Relaxed structures from a DFT study of an adlayer of iPr-dad on Ni-terminated δ-Ni2Si(100) (axes b < a < c)

They can include metastable forms and reference structures, such as a clean host or a free molecule. Learned potentials proposed many of the starting structures, and made any amorphous part.

A slab (C32H64N8Ni72Si36), relaxed in rev-vdW-DF2 with the first 48 atoms held:
212
Lattice="13.1821 0 0 -5.6624 11.904 0 0 0 27.5" pbc="T T F"
Ni -0.02 1.707 6
Ni 10.021 3.691 6
Ni 6.881 5.675 6
Ni 3.74 7.659 6
Ni 0.599 9.643 6
Ni -2.542 11.627 6
Ni 4.464 1.849 6.646
Ni 1.323 3.833 6.646
Ni -1.818 5.817 6.646
Ni 8.223 7.801 6.646
Ni 5.083 9.785 6.646
Ni 1.942 11.769 6.646
Si 8.826 1.8 6.872
Si 5.686 3.784 6.872
Si 2.545 5.768 6.872
Si -0.596 7.752 6.872
Si -3.737 9.736 6.872
Si 6.305 11.72 6.872
Si 2.235 1.8 7.232
Si -0.905 3.784 7.232
Si 9.136 5.768 7.232
Si 5.995 7.752 7.232
Si 2.854 9.736 7.232
Si -0.286 11.72 7.232
Ni 11.055 1.849 7.459
Ni 7.914 3.833 7.459
Ni 4.773 5.817 7.459
Ni 1.632 7.801 7.459
Ni -1.508 9.785 7.459
Ni -4.649 11.769 7.459
Ni 6.571 1.707 8.104
Ni 3.43 3.691 8.104
Ni 0.289 5.675 8.104
Ni -2.851 7.659 8.104
Ni 7.19 9.643 8.104
Ni 4.049 11.627 8.104
Ni 3.47 0.277 8.508
Ni 0.33 2.261 8.508
Ni 10.371 4.245 8.508
Ni 7.23 6.229 8.508
Ni 4.09 8.213 8.508
Ni 0.949 10.197 8.508
Ni 12.169 0.135 9.154
Ni 9.028 2.119 9.154
Ni 5.887 4.103 9.154
Ni 2.747 6.087 9.154
Ni -0.394 8.071 9.154
Ni -3.535 10.055 9.154
Si -1.633 6.123 9.243
Si 4.671 2.155 9.289
Si 1.52 4.16 9.336
Si 5.286 10.106 9.344
Si 7.8 0.184 9.367
Si 8.428 8.102 9.356
Si -1.309 10.097 9.742
Si 1.182 0.134 9.78
Ni 2.418 2.104 9.843
Si 11.218 2.124 9.78
Si 8.096 4.12 9.761
Si 4.935 6.084 9.793
Si 1.823 8.086 9.785
Ni -0.727 4.079 9.874
Ni 9.317 6.04 9.949
Ni 6.185 8.034 9.879
Ni 3.047 10.038 9.912
Ni 5.559 0.102 9.975
Ni 6.89 2.202 10.525
Ni -2.534 8.202 10.495
Ni 10.018 0.221 10.629
Ni 3.697 4.195 10.626
Ni 0.645 6.168 10.575
Ni 7.516 10.093 10.609
Ni 0.016 1.779 10.999
Ni 3.807 7.738 11.02
Ni 10.068 3.766 11.053
Ni 6.884 5.733 11.06
Ni 0.702 9.74 11.068
Ni -2.518 11.72 11.054
Ni -1.819 5.859 11.448
Ni 4.442 1.854 11.499
Ni 1.246 3.862 11.584
Ni 8.292 7.682 11.605
Ni 5.103 9.752 11.587
Ni 1.929 11.823 11.628
Si -0.546 7.781 11.865
Si 5.625 3.799 12.043
Si 2.156 1.792 12.088
Ni 7.889 3.799 12.127
Si -3.767 9.69 12.069
Ni -1.483 9.837 12.141
Si 8.835 1.756 12.228
Ni 11.091 1.844 12.202
Si -0.95 3.838 12.185
Ni 4.685 5.821 12.247
Si 6.031 7.711 12.164
Ni 1.702 7.796 12.222
Si 2.905 9.82 12.228
Si 6.252 11.605 12.189
Ni -4.695 11.746 12.203
Si 2.429 5.652 12.336
Si 9.243 5.649 12.428
Si -0.296 11.737 12.397
Ni -2.69 7.784 12.828
Ni 6.524 1.818 12.915
Ni 0.12 5.766 13.021
Ni 3.309 3.521 13.065
Ni 7.218 9.524 13.061
Ni 4.097 11.672 13.124
N 9.732 5.545 14.112
N 5.719 0.551 14.173
H 3.227 1.078 14.312
H 12.031 1.163 14.322
C 5.233 1.836 14.436
C 3.786 2.032 14.395
H 1.96 8.11 14.366
C -3.052 6.856 14.516
H 9.855 3.537 14.553
N -0.525 6.584 14.616
H -2.93 10.402 14.562
C -1.703 7.261 14.75
H 0.484 9.041 14.714
H 7.483 4.18 14.814
H 1.493 11.097 14.825
C 6.506 9.11 14.926
N 7.85 9.228 14.938
N 3.198 3.086 14.994
H 6.573 6.923 15.007
H 9.373 7.488 15.012
H 1.438 1.907 15.149
H 0.663 4.272 15.084
C 9.611 4.469 15.1
C 1.199 8.329 15.144
N 4.242 11.701 15.132
H 5.724 2.409 15.227
H 5.545 5.029 15.238
C 5.914 7.791 15.19
H 3.477 9.824 15.159
H 5.879 9.955 15.226
H -5.219 11.338 15.161
H -1.649 8.187 15.338
C 0.777 11.79 15.296
C 11.847 1.372 15.386
H 9.769 1.806 15.441
H 12.004 2.447 15.538
H 3.383 6.204 15.484
H 7.835 1.527 15.595
C 8.189 4.396 15.632
H 1.281 6.255 15.553
C 0.515 7.036 15.575
H -0.83 10.344 15.56
C -4.825 10.422 15.638
C -3.316 10.455 15.592
C 1.989 2.684 15.731
N 4.755 7.724 15.734
C 10.432 1.015 15.823
C 3.863 10.645 15.774
H -1.561 4.715 15.898
H 12.588 0.831 15.99
C 1.084 3.857 16.012
H 1.717 8.803 15.992
H 7.928 5.369 16.075
H -2.953 11.381 16.051
C 7.18 0.872 16.182
C 5.161 5.276 16.238
C 4.202 6.45 16.191
H -2.907 9.608 16.166
C -0.223 11.031 16.157
C 10.587 4.66 16.255
H 8.078 3.625 16.412
H 1.661 4.635 16.532
H 4.634 4.385 16.602
H 0.258 3.56 16.674
H -0.892 11.742 16.663
H 6.483 1.494 16.765
H 10.36 5.59 16.799
H 7.759 0.292 16.906
H 3.173 1.269 16.924
H 6.002 5.501 16.911
H 0.32 10.465 16.928
H 10.484 3.832 16.969
C -0.014 7.115 17.016
C 2.445 2.078 17.067
C 7.915 10.373 17.107
H -0.7 7.962 17.171
C 3.94 10.287 17.229
H 6.826 10.45 17.213
H -0.538 6.191 17.295
C 10.403 1.051 17.353
H 1.581 1.678 17.621
C 3.601 6.699 17.576
H 2.932 7.566 17.554
H 8.235 9.419 17.557
H 4.915 9.892 17.579
H 10.834 2.012 17.669
H 2.922 2.855 17.687
H 0.83 7.249 17.704
H -4.806 11.196 17.676
H 11.045 0.272 17.79
H 9.401 0.975 17.784
H 3.043 5.819 17.931
N 2.92 10.33 17.988
H 4.407 6.908 18.3
H 1.785 8.215 19.332
C 3.102 9.956 19.395
H 4.021 9.343 19.51
H 0.974 9.746 19.738
C 1.894 9.159 19.879
H 4.171 11.787 19.94
H 2.395 11.9 20.063
C 3.261 11.238 20.219
H 1.998 8.924 20.949
H 3.321 10.992 21.289

A slab (C32H64N8Ni72Si36), relaxed in rev-vdW-DF2 with the first 48 atoms held:
212
Lattice="13.1821 0 0 -5.6624 11.904 0 0 0 27.5" pbc="T T F"
Ni -0.02 1.707 6
Ni 10.021 3.691 6
Ni 6.881 5.675 6
Ni 3.74 7.659 6
Ni 0.599 9.643 6
Ni -2.542 11.627 6
Ni 4.464 1.849 6.646
Ni 1.323 3.833 6.646
Ni -1.818 5.817 6.646
Ni 8.223 7.801 6.646
Ni 5.083 9.785 6.646
Ni 1.942 11.769 6.646
Si 8.826 1.8 6.872
Si 5.686 3.784 6.872
Si 2.545 5.768 6.872
Si -0.596 7.752 6.872
Si -3.737 9.736 6.872
Si 6.305 11.72 6.872
Si 2.235 1.8 7.232
Si -0.905 3.784 7.232
Si 9.136 5.768 7.232
Si 5.995 7.752 7.232
Si 2.854 9.736 7.232
Si -0.286 11.72 7.232
Ni 11.055 1.849 7.459
Ni 7.914 3.833 7.459
Ni 4.773 5.817 7.459
Ni 1.632 7.801 7.459
Ni -1.508 9.785 7.459
Ni -4.649 11.769 7.459
Ni 6.571 1.707 8.104
Ni 3.43 3.691 8.104
Ni 0.289 5.675 8.104
Ni -2.851 7.659 8.104
Ni 7.19 9.643 8.104
Ni 4.049 11.627 8.104
Ni 3.47 0.277 8.508
Ni 0.33 2.261 8.508
Ni 10.371 4.245 8.508
Ni 7.23 6.229 8.508
Ni 4.09 8.213 8.508
Ni 0.949 10.197 8.508
Ni 12.169 0.135 9.154
Ni 9.028 2.119 9.154
Ni 5.887 4.103 9.154
Ni 2.747 6.087 9.154
Ni -0.394 8.071 9.154
Ni -3.535 10.055 9.154
Si -1.633 6.123 9.242
Si 4.671 2.155 9.289
Si 1.52 4.16 9.336
Si 5.286 10.106 9.344
Si 7.799 0.184 9.368
Si 8.428 8.103 9.355
Si -1.31 10.097 9.743
Si 1.182 0.134 9.78
Ni 2.418 2.104 9.843
Si 11.218 2.125 9.78
Si 8.096 4.121 9.761
Si 4.934 6.085 9.793
Si 1.823 8.087 9.785
Ni -0.728 4.08 9.874
Ni 9.317 6.041 9.948
Ni 6.184 8.035 9.879
Ni 3.047 10.038 9.914
Ni 5.559 0.102 9.976
Ni 6.89 2.202 10.525
Ni -2.534 8.203 10.495
Ni 10.018 0.221 10.628
Ni 3.696 4.196 10.626
Ni 0.644 6.169 10.576
Ni 7.516 10.093 10.609
Ni 0.016 1.779 10.998
Ni 3.806 7.739 11.02
Ni 10.068 3.767 11.052
Ni 6.883 5.734 11.059
Ni 0.702 9.741 11.068
Ni -2.518 11.72 11.054
Ni -1.82 5.861 11.447
Ni 4.44 1.854 11.498
Ni 1.244 3.864 11.585
Ni 8.29 7.684 11.605
Ni 5.102 9.752 11.587
Ni 1.929 11.824 11.629
Si -0.546 7.783 11.866
Si 5.623 3.801 12.041
Si 2.155 1.793 12.088
Ni 7.887 3.8 12.125
Si -3.768 9.69 12.071
Ni -1.484 9.838 12.143
Si 8.834 1.758 12.227
Ni 11.09 1.845 12.2
Si -0.951 3.84 12.184
Ni 4.683 5.822 12.248
Si 6.03 7.711 12.164
Ni 1.701 7.798 12.222
Si 2.905 9.822 12.23
Si 6.252 11.605 12.186
Ni -4.696 11.746 12.203
Si 2.427 5.653 12.339
Si 9.242 5.65 12.425
Si -0.295 11.738 12.4
Ni -2.691 7.785 12.828
Ni 6.52 1.821 12.913
Ni 0.117 5.769 13.022
Ni 3.307 3.524 13.064
Ni 7.215 9.523 13.062
Ni 4.098 11.676 13.123
N 9.728 5.545 14.11
N 5.717 0.558 14.177
H 3.221 1.081 14.314
H 12.014 1.192 14.299
C 5.226 1.844 14.433
C 3.779 2.035 14.395
H 1.936 8.135 14.368
C -3.059 6.856 14.515
H 9.802 3.538 14.562
N -0.531 6.586 14.617
H -2.933 10.393 14.569
H 0.456 9.053 14.736
H 7.446 4.235 14.813
C -1.71 7.261 14.751
H 1.493 11.112 14.839
C 6.496 9.112 14.925
N 7.841 9.223 14.94
N 3.191 3.089 14.994
H 6.55 6.925 15.012
H 9.366 7.487 15.011
H 1.426 1.919 15.139
H 0.661 4.287 15.083
C 9.579 4.478 15.104
N 4.246 11.714 15.133
H 5.717 2.423 15.22
C 5.897 7.798 15.195
C 1.178 8.342 15.154
H 3.481 9.838 15.158
H 5.874 9.962 15.224
H -5.222 11.332 15.167
H 5.503 5.037 15.253
H -1.657 8.186 15.341
C 0.781 11.812 15.304
C 11.847 1.389 15.368
H 9.769 1.817 15.456
H 12.006 2.461 15.531
H 3.354 6.232 15.508
H 1.278 6.264 15.549
H 7.833 1.559 15.568
C 8.154 4.44 15.633
C 0.506 7.04 15.577
C -4.83 10.415 15.642
C -3.32 10.446 15.597
H -0.828 10.371 15.596
C 1.979 2.69 15.725
N 4.74 7.741 15.744
C 10.44 1.026 15.824
C 3.862 10.66 15.775
H -1.589 4.692 15.902
H 12.598 0.84 15.952
C 1.08 3.867 16.01
H 1.7 8.811 16.003
H 7.913 5.42 16.07
H -2.956 11.37 16.058
C 7.189 0.907 16.171
C 4.178 6.473 16.21
H -2.913 9.597 16.171
C -0.216 11.064 16.18
C 10.558 4.654 16.259
C 5.128 5.291 16.255
H 8.023 3.675 16.415
H 1.662 4.641 16.531
H 4.597 4.404 16.625
H 0.253 3.573 16.672
H -0.882 11.783 16.681
H 6.495 1.533 16.754
H 10.345 5.588 16.802
H 7.779 0.341 16.897
H 3.152 1.263 16.916
H 5.975 5.511 16.922
H 10.441 3.829 16.974
C -0.024 7.104 17.019
H 0.33 10.508 16.956
C 2.427 2.076 17.061
C 7.908 10.365 17.111
H -0.703 7.954 17.183
C 3.925 10.299 17.23
H 6.818 10.437 17.216
H -0.555 6.181 17.285
C 10.435 1.052 17.354
H 1.559 1.676 17.609
C 3.588 6.729 17.598
H 2.925 7.602 17.582
H 8.231 9.411 17.561
H 4.878 9.845 17.568
H 10.887 2.004 17.669
H 2.905 2.847 17.686
H 0.821 7.222 17.709
H -4.816 11.188 17.68
H 11.071 0.259 17.774
H 9.439 0.987 17.8
H 3.025 5.854 17.957
N 2.914 10.394 17.995
H 4.4 6.931 18.317
H 1.607 8.378 19.293
C 3.075 9.991 19.396
H 3.942 9.303 19.495
H 0.941 9.959 19.766
C 1.807 9.287 19.873
H 4.294 11.719 19.959
H 8.197 0.072 20.098
C 3.344 11.242 20.237
H 1.902 9.005 20.931
H 3.39 10.975 21.302

A slab (C32H64N8Ni72Si36), relaxed in rev-vdW-DF2 with the first 48 atoms held:
212
Lattice="13.1821 0 0 -5.6624 11.904 0 0 0 27.5" pbc="T T F"
Ni -0.02 1.707 6
Ni 10.021 3.691 6
Ni 6.881 5.675 6
Ni 3.74 7.659 6
Ni 0.599 9.643 6
Ni -2.542 11.627 6
Ni 4.464 1.849 6.646
Ni 1.323 3.833 6.646
Ni -1.818 5.817 6.646
Ni 8.223 7.801 6.646
Ni 5.083 9.785 6.646
Ni 1.942 11.769 6.646
Si 8.826 1.8 6.872
Si 5.686 3.784 6.872
Si 2.545 5.768 6.872
Si -0.596 7.752 6.872
Si -3.737 9.736 6.872
Si 6.305 11.72 6.872
Si 2.235 1.8 7.232
Si -0.905 3.784 7.232
Si 9.136 5.768 7.232
Si 5.995 7.752 7.232
Si 2.854 9.736 7.232
Si -0.286 11.72 7.232
Ni 11.055 1.849 7.459
Ni 7.914 3.833 7.459
Ni 4.773 5.817 7.459
Ni 1.632 7.801 7.459
Ni -1.508 9.785 7.459
Ni -4.649 11.769 7.459
Ni 6.571 1.707 8.104
Ni 3.43 3.691 8.104
Ni 0.289 5.675 8.104
Ni -2.851 7.659 8.104
Ni 7.19 9.643 8.104
Ni 4.049 11.627 8.104
Ni 3.47 0.277 8.508
Ni 0.33 2.261 8.508
Ni 10.371 4.245 8.508
Ni 7.23 6.229 8.508
Ni 4.09 8.213 8.508
Ni 0.949 10.197 8.508
Ni 12.169 0.135 9.154
Ni 9.028 2.119 9.154
Ni 5.887 4.103 9.154
Ni 2.747 6.087 9.154
Ni -0.394 8.071 9.154
Ni -3.535 10.055 9.154
Si 1.501 4.129 9.201
Si 4.679 2.15 9.338
Si 8.439 8.101 9.334
Si 7.818 0.188 9.415
Si -1.632 6.144 9.411
Si 5.256 10.102 9.364
Si -1.292 10.094 9.708
Si 1.204 0.15 9.767
Si 11.216 2.154 9.783
Si 8.107 4.12 9.763
Si 4.988 6.111 9.755
Si 1.796 8.131 9.758
Ni 2.42 2.08 9.875
Ni -0.738 4.099 9.911
Ni 6.198 8.047 9.899
Ni 5.585 0.118 9.959
Ni 9.341 6.061 9.979
Ni 3.02 10.031 10.003
Ni 3.801 4.133 10.521
Ni 7.47 10.159 10.525
Ni 10.032 0.217 10.597
Ni 6.91 2.261 10.638
Ni 0.54 6.278 10.592
Ni -2.428 8.218 10.618
Ni 0.002 1.769 11.015
Ni 6.981 5.69 11.015
Ni 3.769 7.773 10.962
Ni 10.014 3.82 11.074
Ni 0.504 9.624 11.123
Ni -2.433 11.579 11.066
Ni 1.28 3.823 11.39
Ni 4.391 1.844 11.593
Si 2.572 5.779 11.576
Ni 8.267 7.737 11.577
Ni 5.08 9.757 11.625
Ni -1.785 5.829 11.737
Ni 1.921 11.68 11.678
Si -3.727 9.72 11.867
Si 8.761 1.716 12.12
Ni 4.808 5.82 12.114
Ni -4.63 11.787 12.143
Si 2.206 1.856 12.188
Ni 11.039 1.855 12.167
Si 5.536 3.692 12.173
Si -0.628 7.73 12.176
Si 6.064 7.767 12.214
Si 6.286 11.674 12.164
Si -0.888 3.791 12.25
Si -0.311 11.723 12.27
Ni 7.834 3.812 12.426
Ni 1.648 7.753 12.354
Si 9.209 5.819 12.462
Si 2.925 9.723 12.474
Ni -1.515 9.806 12.765
Ni 3.172 3.972 12.948
Ni 7.286 9.641 12.866
Ni 6.506 1.715 13.048
Ni 0.612 5.508 13.024
Ni -2.865 7.771 13.072
Ni 4.098 11.651 13.061
H 3.746 6.96 13.725
N 8.387 5.004 13.972
C 2.714 7.252 13.97
N 2.465 8.628 14.077
H 9.66 3.327 14.229
C 8.601 3.63 14.229
H 5.617 5.436 14.275
N 2.074 4.858 14.39
H 8.096 9.118 14.408
H 0.555 10.705 14.376
H 0.499 2.56 14.524
C 1.859 6.219 14.533
H 7.752 6.88 14.5
N -2.428 9.248 14.462
H -3.205 11.191 14.504
H 4.119 1.654 14.565
H 11.749 1.606 14.737
H 4.941 9.369 14.694
N 6.696 2.268 14.919
N 4.523 11.359 14.923
H 2.153 2.125 15.005
C 7.657 5.88 14.955
C -2.637 7.989 15.032
H 7.755 10.823 15.019
H 0.644 8.432 15.103
C -3.323 10.269 15.097
H 9.364 1.292 15.246
C 7.721 2.992 15.241
C 6.175 5.632 15.204
H -0.621 7.083 15.211
C 1.58 9.001 15.22
C 8.364 9.917 15.163
C 1.188 10.458 15.236
H 2.058 11.127 15.224
H 4.845 0.194 15.252
C 1.253 2.668 15.316
H 1.202 6.5 15.361
C 4.971 10.22 15.383
C 4.53 1.216 15.485
C 1.551 4.126 15.585
H -3.559 7.928 15.62
H 5.753 6.536 15.677
C -1.565 7.278 15.745
C 10.097 0.669 15.781
C 11.43 1.404 15.771
H 0.598 4.611 15.867
H 6.009 4.788 15.891
C 5.677 2.057 15.994
H 8.077 9.465 16.124
H 3.742 1.178 16.25
H 0.869 2.201 16.236
H 5.278 3.072 16.173
H 9.489 5.728 16.164
H 0.602 10.636 16.151
H 12.209 0.805 16.27
H 11.337 2.362 16.304
H 7.917 3.213 16.3
C 8.411 5.868 16.291
H 3.522 3.889 16.452
H 2.767 7.667 16.528
C -2.822 10.484 16.533
C 2.237 8.629 16.557
H -1.743 10.678 16.56
C 2.543 4.297 16.739
C 5.513 9.919 16.696
H 8.267 6.826 16.81
H 2.967 9.392 16.853
H -1.324 4.291 17.042
H 8.03 5.085 16.965
H 2.683 5.358 16.997
N -1.778 6.933 16.961
N 5.674 8.685 17.03
H -3.347 11.339 16.989
H -3.02 9.587 17.141
C 9.57 0.494 17.213
H 6.684 0.553 17.209
H 0.226 6.257 17.176
C 6.217 1.538 17.327
H 1.461 8.578 17.338
H 3.138 11.618 17.284
H 5.792 10.746 17.359
H 9.116 1.445 17.525
H 2.189 3.765 17.636
C -0.738 6.268 17.728
H 6.944 2.218 17.793
H 10.362 0.271 17.941
H 5.375 1.435 18.028
C -1.171 4.825 17.992
H 7.11 7.771 18.177
H 4.976 6.527 18.29
C 6.177 8.34 18.355
H -2.121 4.814 18.547
H -0.411 4.285 18.578
H -0.252 8.077 18.842
H 7.263 10.171 18.888
C -0.535 7.032 19.037
C 5.173 7.361 18.978
H 4.218 7.872 19.178
C 6.505 9.491 19.306
H 0.257 6.563 19.642
H -1.469 7.037 19.618
H 5.606 10.08 19.552
H 5.559 6.958 19.926
H 6.907 9.087 20.246

A slab (C32H64N8Ni72Si36), relaxed in rev-vdW-DF2 with the first 48 atoms held:
212
Lattice="13.1821 0 0 -5.6624 11.904 0 0 0 27.5" pbc="T T F"
Ni -0.02 1.707 6
Ni 10.021 3.691 6
Ni 6.881 5.675 6
Ni 3.74 7.659 6
Ni 0.599 9.643 6
Ni -2.542 11.627 6
Ni 4.464 1.849 6.646
Ni 1.323 3.833 6.646
Ni -1.818 5.817 6.646
Ni 8.223 7.801 6.646
Ni 5.083 9.785 6.646
Ni 1.942 11.769 6.646
Si 8.826 1.8 6.872
Si 5.686 3.784 6.872
Si 2.545 5.768 6.872
Si -0.596 7.752 6.872
Si -3.737 9.736 6.872
Si 6.305 11.72 6.872
Si 2.235 1.8 7.232
Si -0.905 3.784 7.232
Si 9.136 5.768 7.232
Si 5.995 7.752 7.232
Si 2.854 9.736 7.232
Si -0.286 11.72 7.232
Ni 11.055 1.849 7.459
Ni 7.914 3.833 7.459
Ni 4.773 5.817 7.459
Ni 1.632 7.801 7.459
Ni -1.508 9.785 7.459
Ni -4.649 11.769 7.459
Ni 6.571 1.707 8.104
Ni 3.43 3.691 8.104
Ni 0.289 5.675 8.104
Ni -2.851 7.659 8.104
Ni 7.19 9.643 8.104
Ni 4.049 11.627 8.104
Ni 3.47 0.277 8.508
Ni 0.33 2.261 8.508
Ni 10.371 4.245 8.508
Ni 7.23 6.229 8.508
Ni 4.09 8.213 8.508
Ni 0.949 10.197 8.508
Ni 12.169 0.135 9.154
Ni 9.028 2.119 9.154
Ni 5.887 4.103 9.154
Ni 2.747 6.087 9.154
Ni -0.394 8.071 9.154
Ni -3.535 10.055 9.154
Si -1.633 6.124 9.237
Si 4.672 2.154 9.294
Si 1.522 4.161 9.339
Si 5.285 10.105 9.336
Si 7.797 0.184 9.366
Si 8.428 8.104 9.358
Si -1.313 10.095 9.747
Si 1.182 0.131 9.784
Ni 2.418 2.103 9.843
Si 11.222 2.125 9.778
Si 8.094 4.121 9.758
Si 4.934 6.084 9.794
Si 1.821 8.086 9.786
Ni -0.724 4.082 9.868
Ni 9.317 6.043 9.943
Ni 6.184 8.036 9.875
Ni 3.045 10.038 9.912
Ni 5.556 0.098 9.979
Ni 6.886 2.196 10.523
Ni -2.537 8.205 10.504
Ni 10.019 0.224 10.621
Ni 3.698 4.193 10.623
Ni 0.643 6.17 10.579
Ni 7.522 10.092 10.618
Ni 0.021 1.773 11
Ni 10.069 3.766 11.04
Ni 3.803 7.738 11.02
Ni 6.883 5.734 11.059
Ni 0.693 9.736 11.069
Ni -2.522 11.717 11.056
Ni -1.819 5.866 11.44
Ni 4.442 1.847 11.504
Ni 1.245 3.866 11.59
Ni 8.282 7.683 11.607
Ni 5.102 9.754 11.576
Ni 1.927 11.814 11.627
Si -0.551 7.786 11.876
Si 2.158 1.798 12.09
Si 5.623 3.797 12.052
Ni 7.884 3.791 12.111
Si -3.775 9.678 12.092
Si 8.836 1.75 12.212
Ni 11.092 1.85 12.201
Si -0.952 3.853 12.171
Ni 4.683 5.822 12.244
Si 6.022 7.718 12.158
Ni 1.696 7.797 12.226
Ni -1.491 9.838 12.158
Si 2.902 9.809 12.225
Si 6.257 11.609 12.171
Ni -4.691 11.741 12.224
Si 2.425 5.658 12.349
Si 9.241 5.638 12.406
Si -0.295 11.739 12.414
Ni -2.702 7.768 12.842
Ni 6.535 1.815 12.915
Ni 0.108 5.783 13.03
Ni 3.323 3.535 13.055
Ni 7.187 9.537 13.091
Ni 4.102 11.661 13.1
N 9.736 5.483 14.084
N 5.736 0.57 14.196
H 11.809 1.846 14.218
H 3.265 1.118 14.32
C 5.267 1.864 14.448
C 3.82 2.071 14.399
H 1.827 8.23 14.394
H 9.688 3.467 14.486
C -3.087 6.797 14.511
H -3.834 11.462 14.535
N -0.558 6.588 14.63
C -1.752 7.233 14.769
H 0.327 9.085 14.814
H 12.524 0.376 14.898
H 7.417 4.3 14.864
H 6.499 6.778 14.94
C 6.469 8.976 14.92
N 7.814 9.124 14.921
H 1.449 11.066 14.875
N 3.229 3.126 14.993
H 0.696 4.314 15.03
H 9.316 7.404 15
H -2.894 10.047 15.027
H 1.465 1.953 15.104
C 9.563 4.406 15.062
H 3.423 9.815 15.121
N 4.289 11.648 15.09
C 11.93 1.263 15.152
H 5.761 2.431 15.242
C 5.867 7.657 15.158
C 1.083 8.391 15.202
H 5.856 9.798 15.314
C 0.787 11.82 15.33
H 5.514 4.881 15.378
H -1.73 8.149 15.379
C -3.615 10.797 15.39
H 7.921 1.505 15.502
H 3.374 6.067 15.511
H 9.895 1.737 15.555
H 1.265 6.312 15.557
C 0.463 7.057 15.6
C 2.004 2.723 15.702
C 8.165 4.448 15.658
H -1.556 4.457 15.742
N 4.728 7.613 15.747
H -0.903 10.482 15.692
C 3.889 10.598 15.73
C 10.585 0.908 15.779
H -0.679 1.887 15.848
C 8.306 10.122 15.874
C 1.095 3.896 15.966
C 7.276 0.897 16.15
H 7.997 5.43 16.125
H 1.602 8.857 16.054
H 7.528 10.893 16.066
C 10.615 4.475 16.162
C 4.166 6.355 16.234
C -0.241 11.157 16.244
H -3.156 11.382 16.195
H 8.022 3.674 16.43
C 5.141 5.198 16.36
H 1.659 4.671 16.503
H 0.251 3.602 16.607
H 4.804 0.026 16.728
H 6.635 1.567 16.744
H 10.497 5.4 16.747
H 4.636 4.33 16.802
H 7.878 0.326 16.864
H 3.177 1.321 16.916
H 10.485 3.632 16.855
C 2.421 2.106 17.046
H 5.988 5.489 17.002
C -0.076 7.073 17.039
H 0.282 10.592 17.03
H -3.843 8.634 17.091
H -0.791 7.892 17.213
C 8.546 9.389 17.204
C 3.995 10.221 17.18
C 10.741 0.84 17.3
H -0.571 6.124 17.283
H 2.852 7.518 17.506
H 7.631 8.873 17.539
H 4.98 9.848 17.527
H 11.442 0.05 17.613
H 1.547 1.666 17.553
H 11.175 1.794 17.632
C 3.522 6.655 17.587
H 2.847 2.882 17.702
H 0.756 7.214 17.739
H 9.79 0.711 17.824
N 2.973 10.254 17.936
H 2.958 5.788 17.962
H -4.331 10.104 17.984
H 4.303 6.9 18.326
H 1.781 8.187 19.303
C 3.149 9.888 19.347
H 4.052 9.251 19.462
H 1.018 9.744 19.706
C 1.921 9.13 19.844
H 4.281 11.682 19.893
H 2.508 11.862 19.991
C 3.347 11.17 20.163
H 2.025 8.898 20.914
H 3.384 10.931 21.235
